Relaxed point defects in SmPt4Al6 (P-6m2)

Each is one defect in a periodic cell, named by the atoms that it adds and removes. Nearby atoms may have rearranged, and its site needn't be the most stable one. Unless it was free, the lattice is the bulk crystal's, which may come from another functional.

One interstitial Mg atom (Al36MgPt24Sm6), relaxed in r2SCAN with the lattice free:
67
Lattice="3.6607 -6.2781 -8.1195 -7.3548 -0.0354 -8.1053 3.7268 6.3207 -8.1234" pbc="T T T"
Sm 0.008 0.04 -20.378
Al 2.201 -1.182 -18.367
Pt -2.17 1.322 -18.412
Al 0.021 2.599 -18.376
Pt 0.017 -2.454 -18.333
Al -2.202 -1.236 -18.342
Pt 2.23 1.348 -18.347
Al -3.529 0.42 -16.491
Al -2.205 3.042 -16.357
Al 1.422 -3.245 -16.282
Pt 3.579 -1.992 -16.307
Sm 0.024 0.066 -16.338
Al 3.687 0.51 -16.307
Al -1.486 -3.233 -16.237
Pt -2.133 1.297 -14.39
Al -3.693 -3.75 -14.254
Pt 0.002 -2.477 -14.257
Al -2.176 -1.234 -14.317
Al 2.192 -1.196 -14.278
Al 5.132 -1.219 -14.282
Pt 2.22 1.322 -14.311
Pt 5.172 1.329 -14.296
Al 0.032 2.588 -14.289
Al -1.442 5.09 -14.284
Pt -1.486 -4.977 -14.24
Pt -3.662 3.829 -14.22
Pt -5.309 0.417 -12.446
Sm 0.129 0.008 -12.253
Al 3.715 0.487 -12.297
Al 2.217 2.981 -12.282
Al 5.211 3.006 -12.3
Pt 0.058 4.28 -12.275
Al -0.083 -5.805 -12.237
Al -1.476 -3.279 -12.226
Al 1.441 -3.279 -12.228
Pt -3.639 -2.035 -12.239
Pt 3.65 -2.027 -12.241
Al -2.938 0.408 -12.207
Al -2.14 3.055 -12.243
Al -5.134 3.025 -12.133
Al -5.204 -1.181 -10.268
Pt 2.232 1.293 -10.309
Al 0.031 2.586 -10.255
Pt 3.718 3.862 -10.327
Pt 1.418 -4.968 -10.189
Al 3.637 -3.721 -10.208
Pt -0.001 -2.472 -10.188
Al -2.172 -1.227 -10.151
Al 2.211 -1.232 -10.213
Al 1.406 5.086 -10.161
Pt -2.136 1.327 -10.103
Pt -5.15 1.363 -9.956
Mg 2.213 3.116 -8.33
Sm 3.642 -6.236 -8.184
Al -1.51 -3.304 -8.213
Al 1.454 -3.305 -8.174
Pt -3.734 -2.063 -8.228
Pt 3.633 -2.019 -8.171
Sm 0.074 0.082 -8.189
Al -3.657 0.465 -8.139
Al -2.284 -1.257 -6.271
Al 2.661 1.552 -6.309
Pt -0.07 -2.513 -6.192
Pt -2.226 1.298 -6.161
Al 2.136 -1.331 -6.13
Al -0.064 2.6 -6.137
Sm -0.524 -0.133 -4.126
